Relaxed structures from a DFT study of interstitial O in amorphous Ga-Zn oxide (Ga:Zn = 5:1)

They can include metastable forms and reference structures, such as a clean host or a free molecule. Learned potentials proposed many of the starting structures, and made any amorphous part.

A periodic cell (Ga60O103Zn12), relaxed in r2SCAN:
175
Lattice="12.78 0 0 0 12.78 0 0 0 12.78" pbc="T T T"
O 12.046 0.106 0.103
Zn 9.421 3.837 0.15
Ga 9.923 8.685 0.321
O 6.777 5.185 0.413
O 12.052 5.478 0.365
Ga 0.967 6.146 0.373
O 1.757 4.484 0.534
Ga 7.153 9.242 0.64
O 4.971 2.161 0.725
O 10.744 10.371 0.665
O 8.239 2.364 0.833
O 8.315 7.791 0.805
O 10.974 2.705 0.928
O 0.635 9.455 0.928
O 2.251 12.523 0.936
Ga 0.1 3.367 1.004
Zn 4.935 4.245 1.238
Ga 7.967 6.124 1.438
Ga 8.056 12.338 1.384
Ga 0.556 0.121 1.501
Zn 4.03 0.489 1.518
O 9.537 5.243 1.499
Ga 4.531 7.494 1.514
Ga 6.584 2.14 1.611
O 7.785 10.574 1.834
O 10.918 8.183 1.882
O 6.06 8.369 2.041
O 1.311 6.76 2.07
O 3.341 8.832 2.116
O 0.827 1.898 2.154
O 4.314 5.844 2.155
Zn 10.945 6.293 2.228
O 9.516 0.261 2.257
O 6.689 0.443 2.28
Ga 9.704 2.136 2.275
Ga 1.515 8.604 2.258
Ga 11.69 9.925 2.288
O 12.655 4.329 2.703
O 12.379 11.851 2.673
O 6.038 3.449 2.769
O 4.489 11.892 2.952
O 3.8 1.756 3.24
Ga 1.404 5.332 3.245
O 7.263 6.155 3.154
O 8.759 3.305 3.467
O 0.3 9.185 3.473
Ga 8.54 10.382 3.505
O 10.329 10.629 3.502
Ga 2.048 1.943 3.61
Ga 10.844 12.487 3.583
O 11.035 1.716 3.656
O 2.791 4.292 3.843
Ga 6.712 7.884 3.771
Ga 7.162 4.463 3.894
Ga 3.901 9.111 3.895
Ga 12.23 3.026 4.014
O 8.418 8.626 4.022
Ga 5.943 12.641 3.953
Zn 4.272 5.686 4.107
O 10.725 6.425 4.249
Ga 3.254 11.983 4.312
Ga 4.889 2.727 4.401
O 3.358 7.411 4.436
O 7.483 11.616 4.45
O 1.751 0.256 4.476
O 5.575 9.364 4.521
O 2.651 10.257 4.614
O 6.359 1.566 4.792
O 1.011 2.746 4.919
O 5.517 4.43 4.971
O 0.896 5.657 4.999
Ga 9.834 7.869 4.952
Ga 9.482 3.617 5.127
Ga 0.876 9.735 5.112
O 11.265 3.966 5.359
O 8.15 4.817 5.522
Ga 11.921 5.738 5.453
O 6.282 7.218 5.492
O 11.362 8.809 5.501
O 4.568 12.547 5.484
O 10.433 12.453 5.46
Ga 2.153 4.141 5.721
O 0.125 11.173 5.897
O 3.68 2.615 5.98
Ga 0.835 0.056 6.138
O 9.07 2.183 6.195
Ga 2.816 7.212 6.205
O 1.256 8.268 6.2
Ga 7.645 11.38 6.262
Ga 7.274 1.635 6.422
O 3.345 5.469 6.423
Ga 5.679 8.841 6.395
Ga 7.467 6.222 6.497
O 8.986 7.345 6.546
Zn 11 10.859 6.542
Ga 10.461 1.04 6.641
O 9.023 10.239 6.556
Ga 3.922 0.941 6.777
O 12.343 1.324 6.821
Zn 5.001 4.38 6.974
O 11.365 8.889 6.986
O 6.132 10.566 6.96
O 3.997 8.4 7.08
O 12.031 6.235 7.236
O 7.31 0.038 7.317
O 2.275 0.116 7.285
O 6.25 2.749 7.372
O 1.356 4.021 7.421
Ga 0.139 7.873 7.621
Ga 8.626 8.818 7.652
O 6.309 5.694 7.843
Ga 0.063 2.747 7.939
O 6.844 8.32 7.945
O 4.567 0.317 8.415
O 9.933 0.914 8.402
O 11.782 11.413 8.392
Ga 5.794 11.66 8.442
O 11.228 3.562 8.456
Ga 11.195 5.383 8.643
O 1.856 7.433 8.619
O 1.829 10.294 8.631
Ga 3.254 9.036 8.675
Ga 2.59 3.725 8.876
O 4.411 3.753 8.871
Ga 2.889 11.981 8.88
Ga 5.94 7.108 8.985
O 1.39 2.312 9.149
O 9.657 6.338 9.073
O 4.268 10.652 9.139
Ga 6.187 2.995 9.172
Zn 9.633 2.635 9.332
O 12.332 8.52 9.269
O 9.201 9.366 9.283
Ga 0.116 10.292 9.286
O 7.979 3.737 9.388
Ga 11.008 12.671 9.443
O 4.494 7.998 9.791
Zn 10.519 8.12 9.842
Ga 1.218 6.491 10.05
O 6.959 11.397 9.972
Ga 8.396 5.378 10.066
O 12.234 5.825 10.138
O 2.167 4.927 10.271
O 12.169 0.94 10.355
O 2.056 12.554 10.429
O 6.808 6.341 10.478
Ga 8.613 10.61 10.522
O 6.318 1.937 10.649
Ga 1.244 1.442 10.771
O 10.147 11.692 10.791
O 9.751 2.073 11.219
O 0.021 10.427 11.158
O 2.866 2.287 11.365
O 9.604 4.995 11.412
Ga 4.471 8.91 11.434
Zn 7.944 1.562 11.645
Zn 4.668 1.673 11.609
O 2.859 9.765 11.632
Ga 11.11 5.996 11.675
O 10.764 7.783 11.711
Ga 6.141 11.672 11.655
Ga 2.751 4.032 11.817
O 1.307 7.321 11.756
Ga 5.705 5.881 11.909
Ga 11.395 1.667 11.991
Ga 1.141 9.207 12.008
Zn 2.828 11.746 12.031
O 0.244 2.591 12.072
O 4.468 4.564 12.07
O 8.501 9.691 12.07
Ga 11.444 11.334 12.112
O 4.627 12.522 12.101
O 5.801 9.911 12.247
O 7.622 12.534 12.396
O 4.717 7.384 12.459

A periodic cell (Ga60O103Zn12), relaxed in HSE06:
175
Lattice="12.78 0 0 0 12.78 0 0 0 12.78" pbc="T T T"
O 12.046 0.096 0.099
Zn 9.438 3.855 0.176
Ga 9.914 8.7 0.314
O 6.763 5.204 0.413
O 12.016 5.54 0.38
Ga 0.942 6.147 0.379
O 1.722 4.483 0.506
Ga 7.15 9.255 0.645
O 4.985 2.161 0.733
O 10.76 10.37 0.651
O 8.242 2.371 0.836
O 8.303 7.802 0.795
O 10.98 2.703 0.927
O 0.64 9.435 0.922
O 2.252 12.513 0.933
Ga 0.124 3.321 1.016
Zn 4.948 4.251 1.237
Ga 7.946 6.142 1.437
Ga 8.058 12.342 1.388
Ga 0.558 0.103 1.49
Zn 4.021 0.501 1.524
O 9.507 5.256 1.52
Ga 4.536 7.498 1.512
Ga 6.592 2.141 1.622
O 7.788 10.581 1.836
O 10.896 8.205 1.881
O 6.058 8.377 2.047
O 4.316 5.851 2.148
O 1.311 6.75 2.074
O 3.336 8.814 2.129
O 0.843 1.87 2.15
Zn 10.92 6.317 2.218
O 9.517 0.266 2.257
O 6.702 0.449 2.291
Ga 9.707 2.135 2.273
Ga 1.51 8.593 2.255
Ga 11.683 9.93 2.286
O 12.673 4.299 2.691
O 12.374 11.849 2.666
O 6.044 3.449 2.772
O 4.49 11.913 2.958
O 3.79 1.773 3.245
Ga 1.391 5.324 3.246
O 7.244 6.163 3.152
O 8.755 3.298 3.465
O 0.307 9.196 3.465
Ga 8.54 10.383 3.505
O 10.323 10.641 3.491
O 11.042 1.718 3.645
Ga 2.04 1.92 3.62
Ga 10.846 12.491 3.577
Ga 6.712 7.893 3.775
O 2.784 4.308 3.854
Ga 7.157 4.47 3.89
Ga 3.894 9.096 3.901
Ga 12.225 3.031 4.019
O 8.416 8.632 4.029
Ga 5.946 12.643 3.955
Zn 4.266 5.678 4.095
O 10.718 6.43 4.251
Ga 3.26 11.974 4.317
Ga 4.885 2.722 4.412
O 3.366 7.404 4.45
O 1.76 0.246 4.494
O 5.562 9.357 4.527
O 7.476 11.606 4.453
O 2.653 10.252 4.609
O 6.351 1.56 4.801
O 1.01 2.749 4.907
O 5.512 4.426 4.966
O 0.874 5.642 4.993
Ga 9.825 7.866 4.96
Ga 9.469 3.613 5.121
Ga 0.881 9.727 5.108
O 11.249 3.97 5.346
O 8.149 4.823 5.511
Ga 11.907 5.737 5.453
O 6.291 7.231 5.494
O 11.36 8.788 5.5
O 4.567 12.541 5.484
O 10.458 12.458 5.457
Ga 2.147 4.146 5.716
O 0.14 11.16 5.904
O 3.685 2.602 5.984
Ga 0.839 0.042 6.15
O 9.072 2.175 6.185
Ga 2.822 7.21 6.211
O 1.26 8.261 6.199
Ga 7.641 11.379 6.261
Ga 7.275 1.632 6.423
O 3.33 5.467 6.437
Ga 5.672 8.841 6.396
Ga 7.462 6.222 6.492
Ga 10.469 1.042 6.634
O 8.973 7.352 6.553
O 9.019 10.244 6.562
Zn 11.008 10.862 6.551
Ga 3.919 0.928 6.775
O 12.353 1.323 6.819
O 11.375 8.888 6.949
Zn 4.999 4.377 6.975
O 6.141 10.559 6.968
O 3.994 8.401 7.084
O 12.026 6.235 7.235
O 7.315 0.035 7.309
O 2.277 0.11 7.293
O 6.27 2.755 7.377
O 1.363 4.001 7.415
Ga 0.137 7.871 7.614
Ga 8.604 8.827 7.649
O 6.305 5.703 7.835
Ga 0.07 2.74 7.94
O 6.833 8.32 7.946
O 4.571 0.301 8.404
O 9.953 0.918 8.394
O 11.789 11.412 8.397
Ga 5.793 11.649 8.447
O 11.246 3.566 8.46
Ga 11.207 5.383 8.65
O 1.848 7.442 8.63
O 1.835 10.293 8.644
Ga 3.254 9.036 8.677
Ga 2.594 3.724 8.871
O 4.413 3.742 8.865
Ga 2.896 11.977 8.883
Ga 5.942 7.106 8.986
O 9.667 6.323 9.083
O 4.268 10.648 9.137
O 1.389 2.321 9.155
Ga 6.197 3.001 9.17
O 12.322 8.529 9.248
Zn 9.647 2.636 9.334
O 9.179 9.359 9.28
Ga 0.121 10.29 9.285
O 7.988 3.741 9.39
Ga 11.013 12.672 9.441
O 4.5 8.001 9.792
Zn 10.513 8.122 9.824
O 6.961 11.398 9.975
Ga 8.402 5.373 10.075
O 12.236 5.835 10.145
Ga 1.221 6.492 10.055
O 2.17 4.928 10.259
O 12.179 0.924 10.358
O 2.072 12.561 10.428
O 6.802 6.324 10.471
Ga 8.614 10.607 10.52
O 6.323 1.959 10.653
Ga 1.253 1.44 10.768
O 10.155 11.679 10.777
O 9.763 2.054 11.212
O 0.031 10.416 11.153
O 2.868 2.297 11.364
O 9.604 4.998 11.422
Ga 4.477 8.913 11.432
Zn 4.675 1.679 11.616
O 2.866 9.759 11.639
Zn 7.95 1.57 11.654
Ga 11.099 6.018 11.671
O 10.731 7.795 11.697
Ga 6.152 11.675 11.659
Ga 2.745 4.039 11.808
O 1.304 7.316 11.759
Ga 5.696 5.886 11.905
Ga 11.399 1.656 11.988
Ga 1.151 9.201 12.008
Zn 2.845 11.746 12.028
O 0.249 2.565 12.08
O 4.451 4.584 12.077
O 8.497 9.711 12.077
Ga 11.452 11.329 12.098
O 4.639 12.525 12.09
O 5.806 9.915 12.242
O 7.62 12.541 12.405
O 4.729 7.396 12.46

A periodic cell (Ga60O103Zn12, charge -1, net moment 1 μB), relaxed in r2SCAN:
175
Lattice="12.78 0 0 0 12.78 0 0 0 12.78" pbc="T T T"
Zn 9.465 3.924 0.157
O 12.152 5.361 0.195
Ga 9.953 8.724 0.239
Ga 1.01 6.141 0.324
O 6.787 5.184 0.434
O 1.825 4.493 0.528
Ga 7.195 9.234 0.609
O 10.764 10.413 0.607
O 4.989 2.119 0.709
O 8.361 7.776 0.715
O 8.209 2.436 0.772
O 10.97 2.741 0.836
Ga 0.082 3.448 0.924
O 0.686 9.466 0.946
O 2.328 12.54 0.858
Ga 0.629 0.164 1.341
Zn 4.866 4.24 1.265
Ga 8.059 12.321 1.323
Ga 7.957 6.149 1.441
Zn 4.016 0.558 1.535
Ga 6.588 2.143 1.613
O 9.56 5.301 1.574
Ga 4.568 7.5 1.561
O 10.978 8.236 1.777
O 7.844 10.565 1.793
O 1.291 6.77 2.037
O 6.131 8.348 2.01
O 9.582 0.28 2.052
O 0.827 1.905 2.064
Ga 9.639 2.173 2.136
O 4.309 5.857 2.211
O 3.356 8.782 2.224
Ga 11.744 9.932 2.216
O 6.79 0.464 2.308
Ga 1.521 8.595 2.295
O 12.465 11.81 2.448
Zn 10.651 6.535 2.482
O 12.65 4.343 2.645
O 5.966 3.434 2.756
O 4.526 11.974 2.935
O 3.717 1.821 3.215
Ga 1.33 5.374 3.246
O 7.24 6.144 3.151
Ga 10.945 12.499 3.257
O 11.017 1.831 3.419
O 8.657 3.253 3.374
O 0.284 9.183 3.505
Ga 8.565 10.375 3.497
O 10.372 10.7 3.487
Ga 1.959 1.922 3.58
Ga 6.772 7.897 3.78
O 8.521 8.565 3.835
O 2.691 4.334 3.894
Ga 7.08 4.452 3.866
Ga 12.184 3.091 3.953
Ga 3.866 8.999 4.035
Ga 5.997 12.621 3.978
Zn 4.162 5.71 4.165
Ga 3.267 12.005 4.28
O 1.723 0.23 4.422
Ga 4.821 2.719 4.408
O 10.636 6.734 4.407
O 5.572 9.306 4.505
O 7.528 11.6 4.468
O 3.234 7.369 4.611
O 2.677 10.277 4.609
O 6.305 1.573 4.788
O 0.912 2.7 4.91
O 11.414 0.298 4.967
Ga 9.374 3.447 5.048
O 5.431 4.444 4.955
O 0.725 5.619 4.985
Ga 0.94 9.79 5.104
O 11.117 3.977 5.237
Ga 9.685 8.13 5.297
Ga 11.738 5.721 5.412
O 8.063 4.66 5.496
O 6.388 7.24 5.526
O 4.548 12.54 5.482
Ga 2.002 4.171 5.729
O 0.12 11.158 5.929
O 3.637 2.618 5.99
Ga 0.691 0.139 6.056
O 9.028 1.972 6.051
O 1.191 8.313 6.218
O 11.21 8.858 6.153
O 8.608 9.572 6.237
Ga 7.892 11.331 6.316
Ga 7.213 1.571 6.431
Ga 5.76 8.857 6.418
O 3.224 5.429 6.526
Ga 7.419 6.06 6.498
Ga 2.739 7.213 6.47
O 9.687 11.918 6.455
Ga 10.381 0.827 6.642
Ga 3.824 0.922 6.744
O 8.963 7.075 6.741
Zn 11.096 10.703 6.657
Zn 4.907 4.312 6.947
O 6.234 10.558 6.936
O 12.268 1.265 7.044
O 4.042 8.445 7.071
O 2.189 0.107 7.213
O 11.895 6.247 7.171
Ga 12.469 8.009 7.208
O 7.19 12.777 7.333
O 6.296 2.795 7.358
O 1.233 4.007 7.432
O 6.207 5.636 7.834
Ga 8.469 8.587 7.772
Ga 12.778 2.699 8.079
O 6.711 8.305 8.111
Ga 5.811 11.7 8.341
O 4.5 0.325 8.374
O 11.822 11.4 8.426
O 9.881 1.005 8.457
O 11.206 3.633 8.526
O 2.08 7.45 8.584
O 1.892 10.309 8.618
Ga 11.181 5.444 8.652
Ga 3.322 9.056 8.693
Ga 2.571 3.77 8.809
Ga 2.889 11.998 8.83
O 4.394 3.748 8.868
O 12.26 8.588 8.919
Ga 5.834 7.008 9.012
Ga 6.207 3.075 9.146
O 4.312 10.679 9.128
O 1.457 2.322 9.153
O 9.687 6.428 9.19
O 9.269 9.448 9.159
Ga 0.197 10.28 9.241
Zn 9.607 2.695 9.327
O 7.993 3.838 9.371
Ga 11.017 12.725 9.377
Zn 10.573 8.209 9.824
Ga 1.305 6.542 9.942
O 4.479 7.976 9.854
O 7.002 11.397 9.909
Ga 8.407 5.439 10.124
O 12.294 5.945 10.057
O 12.173 1.057 10.236
O 2.174 4.933 10.245
Ga 8.647 10.644 10.448
O 2.014 12.53 10.392
O 6.771 6.314 10.5
O 6.343 2.014 10.62
O 10.18 11.721 10.741
Ga 1.277 1.442 10.757
O 0.013 10.308 11.108
O 9.745 2.144 11.214
O 2.887 2.257 11.406
O 9.62 5.1 11.464
Ga 4.497 8.899 11.465
Zn 7.951 1.595 11.619
Zn 4.706 1.676 11.569
Ga 11.186 6.045 11.613
Ga 6.175 11.654 11.565
O 1.341 7.333 11.706
O 10.881 7.847 11.667
O 2.896 9.773 11.662
Ga 2.754 4.016 11.78
Ga 11.409 1.719 11.903
Ga 5.696 5.872 11.949
O 4.67 12.521 11.95
O 0.276 2.609 12.025
Ga 1.188 9.196 12.026
O 8.538 9.688 11.987
Ga 11.477 11.334 12.035
Zn 2.896 11.759 11.954
O 4.468 4.551 12.095
O 5.842 9.911 12.233
O 7.621 12.552 12.348
O 4.711 7.377 12.505
O 12.124 0.127 12.724

A periodic cell (Ga60O103Zn12, charge -1, net moment 1 μB), relaxed in HSE06:
175
Lattice="12.78 0 0 0 12.78 0 0 0 12.78" pbc="T T T"
Zn 9.474 3.949 0.189
O 12.147 5.354 0.176
Ga 9.955 8.722 0.233
Ga 0.996 6.136 0.32
O 6.779 5.205 0.438
O 1.811 4.491 0.508
Ga 7.197 9.245 0.614
O 10.783 10.4 0.59
O 4.996 2.117 0.717
O 8.359 7.792 0.728
O 8.206 2.445 0.775
O 10.965 2.744 0.827
Ga 0.081 3.438 0.916
O 0.695 9.457 0.942
O 2.326 12.551 0.863
Ga 0.626 0.167 1.338
Zn 4.878 4.254 1.27
Ga 8.05 12.328 1.322
Ga 7.939 6.169 1.447
Zn 3.998 0.585 1.559
Ga 6.591 2.146 1.622
O 9.54 5.326 1.59
Ga 4.575 7.508 1.561
O 10.981 8.241 1.768
O 7.839 10.575 1.795
O 9.575 0.286 2.039
O 1.287 6.764 2.03
O 6.131 8.358 2.017
O 0.827 1.896 2.073
Ga 9.64 2.174 2.135
O 4.313 5.871 2.211
O 3.352 8.772 2.231
Ga 11.749 9.931 2.205
O 6.796 0.471 2.316
Ga 1.52 8.585 2.29
O 12.463 11.811 2.442
Zn 10.623 6.563 2.501
O 12.653 4.335 2.629
O 5.968 3.436 2.758
O 4.524 11.999 2.951
O 3.7 1.843 3.227
Ga 1.313 5.371 3.238
O 7.223 6.152 3.154
Ga 10.931 12.489 3.224
O 11.015 1.839 3.407
O 8.65 3.252 3.373
O 0.295 9.19 3.497
Ga 8.564 10.374 3.491
O 10.366 10.698 3.46
Ga 1.944 1.917 3.596
Ga 6.769 7.906 3.786
Ga 12.173 3.097 3.942
O 2.68 4.36 3.902
Ga 7.071 4.459 3.864
O 8.513 8.574 3.853
Ga 3.859 9.002 4.035
Ga 6.003 12.623 3.982
Zn 4.154 5.712 4.161
Ga 3.275 12.008 4.299
Ga 4.817 2.713 4.425
O 10.618 6.742 4.422
O 1.737 0.24 4.464
O 5.561 9.301 4.51
O 7.528 11.592 4.468
O 3.238 7.379 4.619
O 2.675 10.284 4.604
O 6.3 1.567 4.794
O 11.328 0.325 4.93
O 0.905 2.73 4.895
Ga 9.358 3.447 5.044
O 5.423 4.44 4.952
O 0.697 5.624 4.969
Ga 0.941 9.79 5.099
O 11.098 3.983 5.216
Ga 9.676 8.135 5.316
Ga 11.718 5.719 5.41
O 8.056 4.671 5.487
O 6.393 7.252 5.529
O 4.558 12.532 5.494
Ga 1.977 4.206 5.719
O 0.121 11.165 5.909
O 3.655 2.598 6.002
Ga 0.735 0.11 6.106
O 9.019 1.985 6.063
O 11.213 8.859 6.147
O 1.19 8.319 6.222
O 8.623 9.577 6.249
Ga 7.901 11.332 6.311
Ga 7.21 1.569 6.435
Ga 5.751 8.858 6.419
O 3.204 5.441 6.526
Ga 7.411 6.063 6.497
Ga 2.742 7.226 6.468
O 9.69 11.915 6.466
Ga 10.368 0.825 6.633
Zn 11.105 10.706 6.657
Ga 3.849 0.912 6.76
O 8.946 7.083 6.756
Zn 4.894 4.306 6.946
O 6.255 10.546 6.946
O 12.282 1.249 7.011
O 4.037 8.452 7.074
O 2.22 0.093 7.244
O 11.89 6.246 7.164
Ga 12.462 8.006 7.199
O 7.194 12.771 7.324
O 6.296 2.787 7.364
O 1.241 3.99 7.423
O 6.197 5.639 7.827
Ga 8.447 8.597 7.774
Ga 0.004 2.687 8.048
O 6.698 8.297 8.109
Ga 5.828 11.688 8.345
O 4.523 0.306 8.382
O 9.916 1.007 8.447
O 11.843 11.397 8.425
O 11.226 3.625 8.513
Ga 11.201 5.431 8.648
O 2.085 7.46 8.6
O 1.906 10.307 8.646
Ga 3.328 9.051 8.699
Ga 2.567 3.758 8.81
O 4.387 3.736 8.861
O 12.253 8.59 8.904
Ga 2.915 11.988 8.855
Ga 5.837 7.001 9.015
O 1.438 2.324 9.15
Ga 6.207 3.074 9.145
O 4.326 10.667 9.131
O 9.704 6.394 9.193
O 9.25 9.42 9.172
Ga 0.205 10.269 9.242
Zn 9.623 2.691 9.326
O 7.998 3.83 9.361
Ga 11.029 12.715 9.373
Zn 10.572 8.187 9.81
Ga 1.313 6.54 9.947
O 4.489 7.973 9.859
O 7.016 11.393 9.912
Ga 8.413 5.421 10.121
O 12.302 5.947 10.052
O 2.178 4.931 10.236
O 12.185 1.021 10.255
O 2.039 12.538 10.403
O 6.772 6.291 10.492
Ga 8.654 10.632 10.451
O 6.345 2.039 10.629
O 10.193 11.698 10.725
Ga 1.282 1.44 10.751
O 0.026 10.299 11.106
O 9.755 2.11 11.198
O 2.892 2.272 11.381
O 9.62 5.085 11.463
Ga 4.506 8.903 11.464
Zn 7.954 1.604 11.626
Zn 4.708 1.674 11.577
Ga 11.181 6.037 11.598
Ga 6.187 11.654 11.562
O 1.337 7.329 11.708
O 10.857 7.83 11.659
O 2.907 9.768 11.679
Ga 2.759 4.022 11.774
Ga 11.41 1.705 11.904
Ga 5.695 5.879 11.947
O 4.682 12.518 11.925
O 0.279 2.58 12.035
Ga 1.199 9.192 12.025
O 8.54 9.696 11.997
Ga 11.488 11.329 12.023
Zn 2.911 11.76 11.969
O 4.46 4.571 12.104
O 5.853 9.912 12.226
O 7.617 12.557 12.352
O 4.729 7.389 12.507
O 12.113 0.117 12.735

A periodic cell (Ga60O103Zn12, charge -2), relaxed in r2SCAN:
175
Lattice="12.78 0 0 0 12.78 0 0 0 12.78" pbc="T T T"
Zn 9.47 3.933 0.16
O 12.157 5.376 0.192
Ga 9.965 8.753 0.244
Ga 1.017 6.15 0.323
O 6.801 5.191 0.425
O 1.831 4.503 0.521
Ga 7.208 9.245 0.615
O 10.77 10.444 0.6
O 5.001 2.117 0.708
O 8.374 7.787 0.708
O 8.213 2.438 0.761
O 10.973 2.746 0.804
Ga 0.079 3.445 0.922
O 0.697 9.499 0.923
O 2.321 12.541 0.856
Ga 0.613 0.154 1.333
Zn 4.863 4.224 1.254
Ga 8.094 12.327 1.338
Ga 7.966 6.159 1.435
Zn 4.008 0.565 1.534
Ga 4.575 7.494 1.548
Ga 6.601 2.14 1.619
O 9.578 5.327 1.565
O 10.977 8.287 1.796
O 7.856 10.569 1.803
O 1.277 6.777 2.042
O 6.138 8.341 2.002
O 9.6 0.269 2.094
O 0.805 1.89 2.063
Ga 9.655 2.159 2.121
O 4.316 5.849 2.191
O 3.356 8.759 2.222
O 6.796 0.461 2.308
Ga 1.51 8.612 2.269
Ga 11.712 10.005 2.251
Zn 10.652 6.574 2.477
O 12.44 11.849 2.472
O 12.652 4.327 2.64
O 5.954 3.433 2.749
O 4.522 11.982 2.932
O 7.245 6.138 3.145
O 3.69 1.831 3.205
Ga 1.319 5.368 3.248
O 8.632 3.261 3.344
O 10.953 1.853 3.438
Ga 11.003 12.6 3.422
O 0.299 9.216 3.497
Ga 8.573 10.397 3.517
O 10.373 10.75 3.534
Ga 1.929 1.861 3.584
Ga 6.791 7.893 3.776
O 8.536 8.567 3.796
O 2.7 4.361 3.903
Ga 7.086 4.44 3.859
Ga 12.168 3.067 3.951
Ga 3.896 8.961 4.026
Ga 5.99 12.627 3.975
Zn 4.177 5.704 4.145
Ga 3.261 11.982 4.28
O 1.704 0.177 4.413
Ga 4.801 2.719 4.402
O 10.632 6.731 4.4
O 5.598 9.291 4.499
O 7.506 11.6 4.482
O 3.265 7.347 4.634
O 2.724 10.24 4.6
O 6.287 1.578 4.784
O 0.911 2.694 4.893
O 5.432 4.439 4.95
Ga 9.373 3.394 5.015
O 0.705 5.593 4.982
Ga 1.009 9.724 5.108
O 11.555 0.098 5.165
O 11.102 3.966 5.232
Ga 9.661 8.122 5.282
Ga 11.72 5.704 5.41
O 8.072 4.631 5.492
O 6.406 7.221 5.519
O 4.528 12.547 5.478
Ga 1.999 4.156 5.725
Ga 0.573 0.069 6.035
O 9.026 1.907 5.997
O 3.622 2.622 5.985
O 11.16 8.883 6.128
O 0.3 10.989 6.125
O 1.183 8.217 6.195
O 8.507 9.518 6.197
Ga 7.851 11.316 6.34
Ga 7.212 1.565 6.424
Ga 5.788 8.844 6.418
Ga 7.433 6.036 6.492
Ga 2.754 7.188 6.501
Zn 11.143 10.795 6.466
Ga 10.411 0.766 6.602
O 3.221 5.404 6.566
O 9.606 11.869 6.558
Ga 3.762 0.914 6.731
O 8.976 7.051 6.74
Zn 4.919 4.307 6.941
O 6.192 10.559 6.949
O 12.269 1.275 7.13
O 4.058 8.437 7.076
O 2.138 0.108 7.2
O 11.869 6.262 7.159
Ga 12.422 8.034 7.163
O 7.128 0.004 7.337
O 6.324 2.816 7.351
O 1.222 4.014 7.429
O 6.213 5.636 7.832
Ga 8.489 8.576 7.764
Ga 0.001 2.705 8.113
O 6.728 8.299 8.109
Ga 5.78 11.723 8.343
O 4.457 0.34 8.367
O 9.86 1.02 8.426
O 11.795 11.417 8.398
O 11.213 3.66 8.56
O 2.12 7.454 8.597
Ga 11.184 5.467 8.654
Ga 3.339 9.068 8.694
O 1.899 10.302 8.652
Ga 2.58 3.807 8.786
Ga 2.853 12.009 8.812
O 4.405 3.753 8.871
O 12.263 8.586 8.888
Ga 5.843 7.011 9.008
Ga 6.215 3.082 9.141
O 4.305 10.699 9.139
O 1.48 2.362 9.178
O 9.691 6.448 9.202
O 9.262 9.439 9.162
Ga 0.174 10.296 9.185
Zn 9.61 2.698 9.305
Ga 11.014 12.753 9.339
O 7.996 3.849 9.376
Zn 10.591 8.232 9.827
Ga 1.312 6.561 9.943
O 4.503 7.993 9.855
O 6.998 11.408 9.914
Ga 8.415 5.449 10.127
O 12.301 5.973 10.059
O 12.17 1.084 10.219
O 2.189 4.954 10.241
Ga 8.652 10.658 10.435
O 2.008 12.544 10.394
O 6.776 6.319 10.498
O 6.348 2.014 10.612
O 10.179 11.742 10.722
Ga 1.282 1.456 10.76
O 0 10.304 11.071
O 9.742 2.152 11.197
O 2.892 2.253 11.44
O 9.624 5.116 11.47
Ga 4.506 8.912 11.465
Zn 7.958 1.594 11.614
Zn 4.714 1.68 11.566
Ga 11.189 6.062 11.614
Ga 6.188 11.663 11.576
O 1.348 7.347 11.707
O 10.89 7.866 11.674
O 2.907 9.784 11.666
Ga 2.756 4.021 11.77
Ga 11.411 1.731 11.884
Ga 5.702 5.875 11.945
Zn 2.899 11.772 11.946
O 0.282 2.622 12.019
Ga 1.186 9.218 12.002
O 8.545 9.709 11.985
Ga 11.479 11.342 12.006
O 4.677 12.525 11.955
O 4.476 4.55 12.085
O 5.85 9.918 12.244
O 7.63 12.56 12.363
O 4.714 7.379 12.493
O 12.142 0.13 12.693
